Relaxed structures: Fm-3m ScS(100) on Pmmn CrSBr(001)

4 cells of ScS(100) on 3 of CrSBr(001), with [011] along [100]; the film is strained by −3.3% and −4.2% in the plane and +1.0% along its normal. The learned potential PET-MAD placed the film on the substrate, for up to three pairs of terminations. DFT then relaxed up to 6 Å on each side of the interface, with the rest of the substrate held and the rest of the film rigid, and the same atoms of each slab alone.

The interface (18 Br, 18 Cr, 38 S and 20 Sc atoms), relaxed in r2SCAN+rVV10:
94
Lattice="3.5253 0 0 0 14.2378 0 0 0 50.4" pbc="T T F"
Br 0 2.373 7.614
Br 0 7.119 7.614
Br 0 11.865 7.614
Cr 1.763 2.373 9.391
Cr 1.763 7.119 9.391
Cr 1.763 11.865 9.391
S 1.763 0 9.796
S 1.763 4.746 9.796
S 1.763 9.492 9.796
S 0 2.373 11.004
S 0 7.119 11.004
S 0 11.865 11.004
Cr 0 0 11.408
Cr 0 4.746 11.408
Cr 0 9.492 11.408
Br 1.763 0 13.186
Br 1.763 4.746 13.186
Br 1.763 9.492 13.186
Br 0 2.373 15.588
Br 0 7.119 15.588
Br 0 11.865 15.588
Cr 1.763 2.373 17.365
Cr 1.763 7.119 17.365
Cr 1.763 11.865 17.365
S 1.763 0 17.77
S 1.763 4.746 17.77
S 1.763 9.492 17.77
S 0 2.373 18.978
S 0 7.119 18.978
S 0 11.865 18.978
Cr 0 0 19.382
Cr 0 4.746 19.382
Cr 0 9.492 19.382
Br 1.763 0 21.159
Br 1.763 4.746 21.159
Br 1.763 9.492 21.159
Br 0 2.373 23.562
Br 0 7.119 23.562
Br 0 11.865 23.562
Cr 1.762 2.373 25.342
Cr 1.762 7.116 25.35
Cr 1.762 11.867 25.351
S 1.761 9.492 25.736
S 1.762 0 25.758
S 1.762 4.746 25.757
S 0 2.373 26.975
S 3.525 7.116 26.995
S 3.525 11.867 26.997
Cr 3.524 0.016 27.342
Cr 3.525 4.731 27.341
Cr 3.524 9.491 27.321
Br 1.761 0.084 29.249
Br 1.762 4.665 29.249
Br 1.761 9.487 29.208
S 0 2.394 31.918
S 0 5.995 32.015
S 0 13.033 32.021
Sc 1.763 0.595 32.119
Sc 1.763 4.194 32.118
S 0 9.515 32.116
Sc 1.763 7.758 32.266
Sc 1.763 11.271 32.273
Sc 0.001 2.395 34.586
S 1.763 0.622 34.719
S 1.763 4.169 34.718
Sc 0.001 5.948 34.651
Sc 0.001 9.514 34.713
Sc 0.001 13.08 34.655
S 1.763 7.728 34.784
S 1.763 11.3 34.788
Sc 1.763 0.616 37.352
S 0.001 2.396 37.352
Sc 1.763 4.175 37.352
S 0.001 5.955 37.352
Sc 1.763 7.735 37.352
S 0.001 9.515 37.352
Sc 1.763 11.294 37.352
S 0.001 13.074 37.352
S 1.763 0.61 39.903
S 1.763 4.17 39.903
S 1.763 7.729 39.903
S 1.763 11.289 39.903
Sc 0.001 2.39 40.035
Sc 0.001 5.95 40.035
Sc 0.001 9.509 40.035
Sc 0.001 13.069 40.035
Sc 1.763 0.61 42.373
Sc 1.763 4.169 42.373
Sc 1.763 7.729 42.373
Sc 1.763 11.288 42.373
S 0 2.39 42.764
S 0 5.949 42.764
S 0 9.509 42.764
S 0 13.068 42.764

The slab of Pmmn CrSBr(001) alone (18 Br, 18 Cr and 18 S atoms), relaxed in r2SCAN+rVV10:
54
Lattice="3.5253 0 0 0 14.2378 0 0 0 34.56" pbc="T T F"
Br 0 2.373 6.521
Br 0 7.119 6.521
Br 0 11.865 6.521
Cr 1.763 2.373 8.298
Cr 1.763 7.119 8.298
Cr 1.763 11.865 8.298
S 1.763 0 8.702
S 1.763 4.746 8.702
S 1.763 9.492 8.702
S 0 2.373 9.91
S 0 7.119 9.91
S 0 11.865 9.91
Cr 0 0 10.315
Cr 0 4.746 10.315
Cr 0 9.492 10.315
Br 1.763 0 12.092
Br 1.763 4.746 12.092
Br 1.763 9.492 12.092
Br 0 2.373 14.494
Br 0 7.119 14.494
Br 0 11.865 14.494
Cr 1.763 2.373 16.272
Cr 1.763 7.119 16.272
Cr 1.763 11.865 16.272
S 1.763 0 16.676
S 1.763 4.746 16.676
S 1.763 9.492 16.676
S 0 2.373 17.884
S 0 7.119 17.884
S 0 11.865 17.884
Cr 0 0 18.288
Cr 0 4.746 18.288
Cr 0 9.492 18.288
Br 1.763 0 20.066
Br 1.763 4.746 20.066
Br 1.763 9.492 20.066
Br 0 2.373 22.468
Br 0 7.119 22.468
Br 0 11.865 22.468
Cr 1.763 2.373 24.245
Cr 1.763 7.119 24.245
Cr 1.763 11.865 24.245
S 1.763 0 24.65
S 1.763 4.746 24.65
S 1.763 9.492 24.65
S 0 2.373 25.858
S 0 7.119 25.858
S 0 11.865 25.858
Cr 0 0 26.262
Cr 0 4.746 26.262
Cr 0 9.492 26.262
Br 1.763 0 28.04
Br 1.763 4.746 28.04
Br 1.763 9.492 28.04

The strained slab of Fm-3m ScS(100) alone (20 S and 20 Sc atoms), relaxed in r2SCAN+rVV10:
40
Lattice="3.5253 0 0 0 14.2378 0 0 0 24" pbc="T T F"
S 0.003 2.401 6.521
S 0.003 5.961 6.521
S 0.003 9.52 6.521
S 0.003 13.08 6.521
Sc 1.765 0.622 6.945
Sc 1.765 4.181 6.945
Sc 1.765 7.74 6.945
Sc 1.765 11.3 6.945
Sc 0.003 2.402 9.231
Sc 0.003 5.961 9.231
Sc 0.003 9.521 9.231
Sc 0.003 13.08 9.231
S 1.765 0.622 9.438
S 1.765 4.182 9.438
S 1.765 7.741 9.438
S 1.765 11.301 9.438
Sc 1.765 0.624 12.004
S 0.002 2.404 12.004
Sc 1.765 4.183 12.004
S 0.002 5.963 12.004
Sc 1.765 7.743 12.004
S 0.002 9.523 12.004
Sc 1.765 11.302 12.004
S 0.002 13.082 12.004
S 1.764 0.618 14.556
S 1.764 4.178 14.556
S 1.764 7.737 14.556
S 1.764 11.297 14.556
Sc 0.003 2.398 14.688
Sc 0.003 5.957 14.688
Sc 0.003 9.517 14.688
Sc 0.003 13.076 14.688
Sc 1.764 0.618 17.026
Sc 1.764 4.177 17.026
Sc 1.764 7.737 17.026
Sc 1.764 11.296 17.026
S 0.002 2.398 17.416
S 0.002 5.957 17.416
S 0.002 9.517 17.416
S 0.002 13.076 17.416
